Relaxed structures from a DFT study of GeH4 adsorbed on hydroxylated monoclinic HfO2(-111), with 2.3 terminal OH and 2.3 bridging OH per nm²

They can include metastable forms and reference structures, such as a clean host or a free molecule. Learned potentials proposed many of the starting structures, and made any amorphous part.

A slab (GeH16Hf36O78), relaxed in r2SCAN+rVV10 with the first 45 atoms held:
131
Lattice="11.8704 0 0 -4.9449 11.0328 0 0 0 28" pbc="T T F"
H 5.751 0.775 5.004
H 0.148 4.439 5
H 6.411 8.122 5.001
O 6.536 0.742 5.556
O 0.933 4.409 5.553
O 7.196 8.091 5.554
H 7.313 2.317 5.789
H 1.708 5.995 5.787
H -3.897 9.674 5.787
O 7.827 3.063 6.194
O 2.221 6.74 6.193
O -3.384 10.418 6.194
O 10.59 0.437 6.717
O 4.985 4.115 6.717
O -0.62 7.793 6.717
O 4.18 0.523 6.891
O -1.425 4.201 6.891
O 4.84 7.878 6.891
O 1.743 1.992 7.309
Hf 9.5 2.307 7.263
O 8.008 5.67 7.308
Hf 3.895 5.984 7.263
O 2.403 9.348 7.307
Hf -1.71 9.662 7.263
Hf 6.26 0.164 7.485
O 8.253 0.694 7.528
Hf 3.756 2.563 7.468
Hf 0.655 3.841 7.484
O 2.648 4.372 7.528
Hf -1.849 6.241 7.467
Hf 6.92 7.519 7.484
O -2.957 8.05 7.527
Hf 4.416 9.918 7.467
Hf 0.508 0.409 7.787
Hf 6.774 4.087 7.787
Hf 1.168 7.764 7.787
O 5.817 2.115 8.188
O 0.213 5.793 8.187
O 6.478 9.47 8.187
O -0.555 2.245 8.378
O 5.71 5.923 8.378
O 0.104 9.6 8.378
O 8.502 3.201 8.729
O 2.897 6.879 8.728
O -2.708 10.556 8.728
O 3.698 2.767 9.435
O -1.906 6.446 9.436
O 4.36 10.122 9.434
O 6.614 0.147 9.785
O 1.007 3.827 9.789
O 7.276 7.503 9.789
O 0.206 0.299 9.939
O 6.47 3.977 9.938
O 0.866 7.655 9.94
Hf 5.491 1.977 10.296
Hf -0.118 5.657 10.302
Hf 6.153 9.332 10.296
Hf -0.268 2.278 10.548
Hf 5.998 5.955 10.544
Hf 0.393 9.632 10.546
O 4.224 0.413 10.616
O -1.381 4.09 10.617
O 4.885 7.769 10.614
O 9.626 1.68 10.677
O 4.019 5.359 10.676
O -1.583 9.036 10.681
Hf 8.511 3.493 10.753
Hf 2.907 7.173 10.752
Hf -2.699 10.85 10.751
Hf 8.361 0.118 10.985
Hf 2.755 3.797 10.986
Hf -2.844 7.471 10.994
O 1.769 1.795 11.355
O 8.034 5.469 11.357
O 2.433 9.15 11.356
O 7.235 1.949 11.502
O 1.631 5.628 11.508
O -3.972 9.306 11.506
O 4.549 3.006 11.847
O 5.212 10.361 11.848
O -1.056 6.675 11.858
O -0.279 2.54 12.582
O 5.982 6.217 12.575
O 0.387 9.9 12.575
O 8.804 3.513 12.921
O 3.204 7.202 12.921
O -2.406 10.883 12.921
O 2.423 3.66 13.086
O -3.182 7.338 13.09
O 3.089 11.017 13.084
Hf 1.474 1.68 13.509
Hf 7.728 5.355 13.505
Hf 2.133 9.038 13.509
O 5.597 1.394 13.743
O 6.256 8.748 13.747
Hf 7.591 1.925 13.806
Hf 4.494 3.211 13.81
O -0.01 5.069 13.773
Hf 1.985 5.608 13.802
Hf -1.117 6.891 13.838
Hf -3.619 9.283 13.805
Hf 5.156 10.566 13.812
O 0.243 0.095 14.003
Hf -1.261 3.464 14.047
O 6.506 3.771 14.004
Hf 5.007 7.146 14.039
O 0.907 7.454 13.977
Hf -0.597 10.825 14.035
O 9.666 1.567 14.417
O 4.058 5.245 14.406
O -1.546 8.932 14.401
O 3.265 1.665 14.574
O -2.365 5.329 14.557
O 3.924 9.02 14.575
O 0.432 2.701 15.1
O 6.683 6.388 15.099
O 1.079 10.066 15.1
H 0.946 3.441 15.507
H 7.201 7.135 15.499
H 1.594 10.815 15.501
O 7.305 1.336 15.734
O 7.974 8.685 15.732
O 1.723 5.048 15.752
H -0.527 6.827 16.123
H 8.096 1.293 16.277
H 2.537 5.002 16.261
H -3.105 8.639 16.276
H -0.918 4.428 16.795
Ge -0.933 5.875 17.258
H -2.34 6.263 17.696
H 0.066 6.088 18.382

A slab (GeH16Hf36O78), relaxed in r2SCAN+rVV10 with the first 45 atoms held:
131
Lattice="11.8704 0 0 -4.9449 11.0328 0 0 0 28" pbc="T T F"
H 5.751 0.775 5.004
H 0.148 4.439 5
H 6.411 8.122 5.001
O 6.536 0.742 5.556
O 0.933 4.409 5.553
O 7.196 8.091 5.554
H 7.313 2.317 5.789
H 1.708 5.995 5.787
H -3.897 9.674 5.787
O 7.827 3.063 6.194
O 2.221 6.74 6.193
O -3.384 10.418 6.194
O 10.59 0.437 6.717
O 4.985 4.115 6.717
O -0.62 7.793 6.717
O 4.18 0.523 6.891
O -1.425 4.201 6.891
O 4.84 7.878 6.891
O 1.743 1.992 7.309
Hf 9.5 2.307 7.263
O 8.008 5.67 7.308
Hf 3.895 5.984 7.263
O 2.403 9.348 7.307
Hf -1.71 9.662 7.263
Hf 6.26 0.164 7.485
O 8.253 0.694 7.528
Hf 3.756 2.563 7.468
Hf 0.655 3.841 7.484
O 2.648 4.372 7.528
Hf -1.849 6.241 7.467
Hf 6.92 7.519 7.484
O -2.957 8.05 7.527
Hf 4.416 9.918 7.467
Hf 0.508 0.409 7.787
Hf 6.774 4.087 7.787
Hf 1.168 7.764 7.787
O 5.817 2.115 8.188
O 0.213 5.793 8.187
O 6.478 9.47 8.187
O -0.555 2.245 8.378
O 5.71 5.923 8.378
O 0.104 9.6 8.378
O 8.502 3.201 8.729
O 2.897 6.879 8.728
O -2.708 10.556 8.728
O 3.698 2.764 9.434
O -1.908 6.443 9.434
O 4.359 10.121 9.435
O 6.613 0.147 9.789
O 1.007 3.824 9.786
O 7.274 7.503 9.788
O 0.205 0.298 9.938
O 6.47 3.976 9.938
O 0.865 7.657 9.939
Hf 5.492 1.976 10.296
Hf -0.114 5.654 10.294
Hf 6.152 9.333 10.296
Hf -0.269 2.275 10.545
Hf 5.998 5.953 10.546
O 4.225 0.413 10.619
O -1.381 4.089 10.618
O 4.887 7.769 10.62
Hf 0.391 9.633 10.559
O 9.625 1.68 10.676
O 4.021 5.36 10.675
O -1.585 9.036 10.681
Hf 8.511 3.493 10.753
Hf 2.906 7.175 10.751
Hf -2.696 10.849 10.753
Hf 8.36 0.118 10.988
Hf 2.756 3.798 10.982
Hf -2.85 7.472 10.986
O 1.77 1.791 11.355
O 8.035 5.468 11.356
O 2.43 9.15 11.357
O 7.234 1.949 11.507
O 1.631 5.632 11.499
O -3.971 9.308 11.506
O 4.554 3.008 11.844
O -1.056 6.681 11.842
O 5.213 10.361 11.848
O -0.282 2.53 12.576
O 5.986 6.208 12.578
O 0.38 9.895 12.592
O 8.802 3.52 12.924
O 3.201 7.198 12.92
O -2.399 10.883 12.937
O 2.423 3.666 13.072
O -3.187 7.328 13.08
O 3.089 11.015 13.085
Hf 1.468 1.683 13.504
Hf 7.737 5.356 13.512
Hf 2.13 9.034 13.511
O -0.007 5.061 13.737
O 6.261 8.746 13.747
O 5.591 1.391 13.767
Hf 7.589 1.922 13.812
Hf 4.496 3.22 13.805
Hf 1.985 5.603 13.802
Hf -1.11 6.882 13.805
Hf -3.613 9.278 13.801
Hf 5.157 10.565 13.811
O 0.246 0.093 14.008
Hf -1.26 3.465 14.037
O 6.509 3.771 14.007
Hf 5.008 7.145 14.036
O 0.904 7.443 14.001
Hf -0.601 10.823 14.079
O 9.664 1.566 14.412
O 4.058 5.247 14.41
O -1.542 8.895 14.38
O 3.255 1.696 14.56
O -2.341 5.337 14.575
O 3.929 9.016 14.57
O 0.419 2.713 15.1
O 6.685 6.39 15.101
O 1.112 10.055 15.095
H 0.935 3.467 15.493
H 7.202 7.138 15.501
H 1.618 10.802 15.509
O 7.312 1.337 15.744
O 1.702 5.003 15.729
O -3.882 8.698 15.737
H 8.108 1.299 16.28
H 2.496 4.965 16.269
H -3.074 8.617 16.251
H -1.15 10.671 16.36
H 1.652 0.794 16.867
Ge 3.062 0.557 17.363
H 3.861 1.838 17.504
H -1.875 10.802 18.667

A slab (GeH16Hf36O78), relaxed in r2SCAN+rVV10 with the first 45 atoms held:
131
Lattice="11.8704 0 0 -4.9449 11.0328 0 0 0 28" pbc="T T F"
H 5.751 0.775 5.004
H 0.148 4.439 5
H 6.411 8.122 5.001
O 6.536 0.742 5.556
O 0.933 4.409 5.553
O 7.196 8.091 5.554
H 7.313 2.317 5.789
H 1.708 5.995 5.787
H -3.897 9.674 5.787
O 7.827 3.063 6.194
O 2.221 6.74 6.193
O -3.384 10.418 6.194
O 10.59 0.437 6.717
O 4.985 4.115 6.717
O -0.62 7.793 6.717
O 4.18 0.523 6.891
O -1.425 4.201 6.891
O 4.84 7.878 6.891
O 1.743 1.992 7.309
Hf 9.5 2.307 7.263
O 8.008 5.67 7.308
Hf 3.895 5.984 7.263
O 2.403 9.348 7.307
Hf -1.71 9.662 7.263
Hf 6.26 0.164 7.485
O 8.253 0.694 7.528
Hf 3.756 2.563 7.468
Hf 0.655 3.841 7.484
O 2.648 4.372 7.528
Hf -1.849 6.241 7.467
Hf 6.92 7.519 7.484
O -2.957 8.05 7.527
Hf 4.416 9.918 7.467
Hf 0.508 0.409 7.787
Hf 6.774 4.087 7.787
Hf 1.168 7.764 7.787
O 5.817 2.115 8.188
O 0.213 5.793 8.187
O 6.478 9.47 8.187
O -0.555 2.245 8.378
O 5.71 5.923 8.378
O 0.104 9.6 8.378
O 8.502 3.201 8.729
O 2.897 6.879 8.728
O -2.708 10.556 8.728
O 3.698 2.767 9.435
O -1.906 6.446 9.436
O 4.36 10.122 9.434
O 6.614 0.147 9.785
O 1.007 3.827 9.789
O 7.276 7.503 9.79
O 0.206 0.299 9.939
O 6.47 3.977 9.938
O 0.866 7.655 9.94
Hf 5.491 1.977 10.296
Hf -0.118 5.657 10.302
Hf 6.153 9.332 10.296
Hf -0.268 2.278 10.548
Hf 5.998 5.955 10.544
Hf 0.393 9.632 10.546
O 4.224 0.413 10.615
O -1.381 4.09 10.618
O 4.885 7.769 10.614
O 9.627 1.68 10.678
O 4.02 5.359 10.676
O -1.583 9.036 10.681
Hf 8.511 3.493 10.753
Hf 2.907 7.173 10.752
Hf -2.699 10.85 10.751
Hf 8.361 0.118 10.985
Hf 2.755 3.797 10.986
Hf -2.844 7.471 10.994
O 1.769 1.795 11.355
O 8.034 5.469 11.357
O 2.433 9.15 11.356
O 7.235 1.949 11.502
O 1.631 5.628 11.508
O -3.972 9.306 11.506
O 4.549 3.006 11.847
O 5.212 10.361 11.848
O -1.056 6.675 11.858
O -0.279 2.539 12.582
O 5.982 6.217 12.575
O 0.387 9.9 12.575
O 8.804 3.514 12.921
O 3.204 7.202 12.921
O -2.406 10.883 12.921
O 2.424 3.66 13.086
O -3.182 7.338 13.09
O 3.089 11.017 13.084
Hf 1.473 1.68 13.509
Hf 7.728 5.355 13.506
Hf 2.134 9.038 13.509
O 5.597 1.394 13.743
O 6.256 8.748 13.747
Hf 7.591 1.925 13.807
Hf 4.494 3.211 13.81
O -0.01 5.07 13.772
Hf 1.985 5.608 13.802
Hf -1.117 6.891 13.838
Hf -3.619 9.283 13.805
Hf 5.156 10.567 13.812
O 0.243 0.095 14.003
Hf -1.261 3.464 14.047
O 6.506 3.771 14.004
Hf 5.007 7.146 14.039
O 0.907 7.454 13.976
Hf -0.597 10.825 14.035
O 9.666 1.567 14.417
O 4.058 5.245 14.406
O -1.546 8.932 14.401
O 3.265 1.665 14.574
O -2.364 5.33 14.557
O 3.923 9.02 14.575
O 0.432 2.703 15.1
O 6.683 6.388 15.099
O 1.078 10.066 15.1
H 0.947 3.444 15.505
H 7.201 7.137 15.498
H 1.593 10.814 15.503
O 7.305 1.337 15.734
O 7.973 8.684 15.732
O 1.722 5.046 15.75
H -0.522 6.833 16.121
H 8.096 1.295 16.279
H 2.536 4.997 16.259
H -3.106 8.638 16.275
H -0.919 4.437 16.802
Ge -0.917 5.884 17.262
H -2.316 6.282 17.718
H 0.098 6.094 18.372

A slab (GeH16Hf36O78), relaxed in r2SCAN+rVV10 with the first 45 atoms held:
131
Lattice="11.8704 0 0 -4.9449 11.0328 0 0 0 28" pbc="T T F"
H 5.751 0.775 5.004
H 0.148 4.439 5
H 6.411 8.122 5.001
O 6.536 0.742 5.556
O 0.933 4.409 5.553
O 7.196 8.091 5.554
H 7.313 2.317 5.789
H 1.708 5.995 5.787
H -3.897 9.674 5.787
O 7.827 3.063 6.194
O 2.221 6.74 6.193
O -3.384 10.418 6.194
O 10.59 0.437 6.717
O 4.985 4.115 6.717
O -0.62 7.793 6.717
O 4.18 0.523 6.891
O -1.425 4.201 6.891
O 4.84 7.878 6.891
O 1.743 1.992 7.309
Hf 9.5 2.307 7.263
O 8.008 5.67 7.308
Hf 3.895 5.984 7.263
O 2.403 9.348 7.307
Hf -1.71 9.662 7.263
Hf 6.26 0.164 7.485
O 8.253 0.694 7.528
Hf 3.756 2.563 7.468
Hf 0.655 3.841 7.484
O 2.648 4.372 7.528
Hf -1.849 6.241 7.467
Hf 6.92 7.519 7.484
O -2.957 8.05 7.527
Hf 4.416 9.918 7.467
Hf 0.508 0.409 7.787
Hf 6.774 4.087 7.787
Hf 1.168 7.764 7.787
O 5.817 2.115 8.188
O 0.213 5.793 8.187
O 6.478 9.47 8.187
O -0.555 2.245 8.378
O 5.71 5.923 8.378
O 0.104 9.6 8.378
O 8.502 3.201 8.729
O 2.897 6.879 8.728
O -2.708 10.556 8.728
O 3.698 2.765 9.436
O -1.907 6.441 9.434
O 4.357 10.121 9.434
O 6.613 0.148 9.788
O 1.008 3.825 9.789
O 7.273 7.502 9.786
O 0.205 0.301 9.939
O 6.47 3.976 9.938
O 0.865 7.653 9.938
Hf 5.491 1.978 10.297
Hf -0.113 5.653 10.295
Hf 6.151 9.332 10.294
Hf 5.997 5.953 10.545
Hf 0.393 9.631 10.547
O 4.226 0.413 10.621
Hf -0.269 2.278 10.559
O -1.38 4.09 10.619
O 4.884 7.767 10.618
O 9.626 1.681 10.682
O 4.019 5.358 10.676
O -1.585 9.037 10.675
Hf 8.514 3.494 10.754
Hf 2.905 7.17 10.752
Hf -2.699 10.852 10.751
Hf 8.36 0.117 10.986
Hf 2.755 3.796 10.988
Hf -2.849 7.476 10.982
O 1.77 1.795 11.357
O 8.035 5.469 11.356
O 2.43 9.145 11.355
O 7.239 1.952 11.506
O 1.629 5.627 11.508
O -3.974 9.309 11.498
O 4.552 3.007 11.848
O -1.051 6.685 11.844
O 5.209 10.358 11.843
O -0.28 2.541 12.593
O 5.983 6.209 12.576
O 0.38 9.884 12.579
O 8.811 3.527 12.937
O 3.197 7.198 12.924
O -2.404 10.876 12.921
O 2.428 3.66 13.086
O -3.182 7.345 13.072
O 3.077 11.005 13.08
Hf 1.47 1.679 13.511
Hf 7.732 5.36 13.505
Hf 2.132 9.033 13.512
O 5.6 1.39 13.743
O 6.258 8.739 13.739
Hf 7.596 1.923 13.801
Hf 4.497 3.209 13.811
O -0.014 5.069 13.771
Hf 1.984 5.6 13.812
Hf -1.11 6.899 13.804
Hf -3.62 9.281 13.802
Hf 5.155 10.559 13.805
O 0.244 0.088 14.002
O 6.511 3.771 14.005
Hf 5.005 7.142 14.038
O 0.904 7.449 14.008
Hf -0.597 10.823 14.036
Hf -1.262 3.468 14.077
O 9.668 1.54 14.379
O 4.06 5.243 14.411
O -1.547 8.924 14.411
O 3.269 1.661 14.571
O -2.352 5.375 14.557
O 3.924 9.014 14.575
O 0.45 2.7 15.098
O 6.684 6.389 15.101
O 1.08 10.068 15.101
H 0.96 3.448 15.507
H 7.201 7.142 15.495
H 1.596 10.816 15.501
O 7.322 1.347 15.736
O 1.713 5.013 15.745
O 7.968 8.682 15.73
H 8.123 1.285 16.262
H 9.901 3.276 16.316
H 2.514 4.972 16.275
H -3.108 8.645 16.269
H -0.981 5.375 17.202
H 8.393 4.987 17.283
Ge 9.771 4.37 17.4
H 9.945 3.625 18.717
